Relaxed crystal structures

BaScGe (I4/mmm), relaxed in r2SCAN:
{"group": "I4/mmm", "cell": {"a": 4.542, "c": 17.729}, "sites": [["Ba", "4e", 0, 0, 0.33], ["Sc", "4c", 0, 0.5, 0], ["Ge", "4e", 0, 0, 0.1041]]}

BaSc2IrGe (P4/nmm), relaxed in r2SCAN:
{"group": "P4/nmm", "origin": 2, "cell": {"a": 4.53, "c": 13.364}, "sites": [["Ba", "2c", 0.25, 0.25, 0.8561], ["Sc", "4f", 0.75, 0.25, 0.3793], ["Ir", "2c", 0.25, 0.25, 0.5038], ["Ge", "2c", 0.25, 0.25, 0.2524]]}

BaSc2RuGe (P4/nmm), relaxed in r2SCAN:
{"group": "P4/nmm", "origin": 2, "cell": {"a": 4.644, "c": 11.21}, "sites": [["Ba", "2c", 0.25, 0.25, 0.8937], ["Sc", "4f", 0.75, 0.25, 0.3652], ["Ru", "2c", 0.25, 0.25, 0.5017], ["Ge", "2c", 0.25, 0.25, 0.2109]]}

BaSc2TiRu2Ge (P4/nmm), relaxed in r2SCAN:
{"group": "P4/nmm", "origin": 2, "cell": {"a": 4.511, "c": 14.457}, "sites": [["Ba", "2c", 0.25, 0.25, 0.9174], ["Sc", "4f", 0.75, 0.25, 0.2878], ["Ti", "2b", 0.75, 0.25, 0.5], ["Ru", "2c", 0.25, 0.25, 0.3972], ["Ru", "2c", 0.25, 0.25, 0.603], ["Ge", "2c", 0.25, 0.25, 0.1674]]}

BaSc2TiReRuGe (P4/nmm), relaxed in r2SCAN:
{"group": "P4/nmm", "origin": 2, "cell": {"a": 4.554, "c": 14.325}, "sites": [["Ba", "2c", 0.25, 0.25, 0.9168], ["Sc", "4f", 0.75, 0.25, 0.2867], ["Ti", "2b", 0.75, 0.25, 0.5], ["Re", "2c", 0.25, 0.25, 0.3972], ["Ru", "2c", 0.25, 0.25, 0.6056], ["Ge", "2c", 0.25, 0.25, 0.1671]]}

BaSc3Ru2Ge (P4/nmm), relaxed in r2SCAN:
{"group": "P4/nmm", "origin": 2, "cell": {"a": 4.614, "c": 14.336}, "sites": [["Ba", "2c", 0.25, 0.25, 0.916], ["Sc", "4f", 0.75, 0.25, 0.2853], ["Sc", "2b", 0.75, 0.25, 0.5], ["Ru", "2c", 0.25, 0.25, 0.3869], ["Ru", "2c", 0.25, 0.25, 0.6127], ["Ge", "2c", 0.25, 0.25, 0.1658]]}

BaSc4Ru3Ge (P4/nmm), relaxed in r2SCAN:
{"group": "P4/nmm", "origin": 2, "cell": {"a": 4.6, "c": 17.4}, "sites": [["Ba", "2c", 0.25, 0.25, 0.9339], ["Sc", "4f", 0.75, 0.25, 0.2331], ["Sc", "4f", 0.75, 0.25, 0.4104], ["Ru", "2c", 0.25, 0.25, 0.3152], ["Ru", "2c", 0.25, 0.25, 0.4989], ["Ru", "2c", 0.25, 0.25, 0.6848], ["Ge", "2c", 0.25, 0.25, 0.1357]]}

SrSc2RuGe (P4/nmm), relaxed in r2SCAN:
{"group": "P4/nmm", "origin": 2, "cell": {"a": 4.62, "c": 10.766}, "sites": [["Sr", "2c", 0.25, 0.25, 0.8937], ["Sc", "4f", 0.75, 0.25, 0.3598], ["Ru", "2c", 0.25, 0.25, 0.5022], ["Ge", "2c", 0.25, 0.25, 0.1979]]}

BaSc2OsGe (P4/nmm), relaxed in r2SCAN:
{"group": "P4/nmm", "origin": 2, "cell": {"a": 4.646, "c": 11.24}, "sites": [["Ba", "2c", 0.25, 0.25, 0.8931], ["Sc", "4f", 0.75, 0.25, 0.365], ["Os", "2c", 0.25, 0.25, 0.5026], ["Ge", "2c", 0.25, 0.25, 0.2104]]}

BaSc3Os2Ge (P4/nmm), relaxed in r2SCAN:
{"group": "P4/nmm", "origin": 2, "cell": {"a": 4.627, "c": 14.289}, "sites": [["Ba", "2c", 0.25, 0.25, 0.9165], ["Sc", "4f", 0.75, 0.25, 0.2843], ["Sc", "2b", 0.75, 0.25, 0.5], ["Os", "2c", 0.25, 0.25, 0.3873], ["Os", "2c", 0.25, 0.25, 0.6134], ["Ge", "2c", 0.25, 0.25, 0.1651]]}

BaSc3Ru2Ge (I4/mmm), relaxed in r2SCAN:
{"group": "I4/mmm", "cell": {"a": 4.637, "c": 28.183}, "sites": [["Ba", "4e", 0, 0, 0.2893], ["Sc", "8g", 0, 0.5, 0.1082], ["Sc", "4c", 0, 0.5, 0], ["Ru", "4e", 0, 0, 0.0569], ["Ru", "4e", 0, 0, 0.4423], ["Ge", "4e", 0, 0, 0.1669]]}

BaSc3Ru2Ge (I4/mmm), relaxed in r2SCAN:
{"group": "I4/mmm", "cell": {"a": 4.502, "c": 31.487}, "sites": [["Ba", "4e", 0, 0, 0.2998], ["Sc", "8g", 0, 0.5, 0.1075], ["Sc", "4c", 0, 0.5, 0], ["Ge", "4e", 0, 0, 0.0561], ["Ru", "4e", 0, 0, 0.4477], ["Ru", "4e", 0, 0, 0.1509]]}
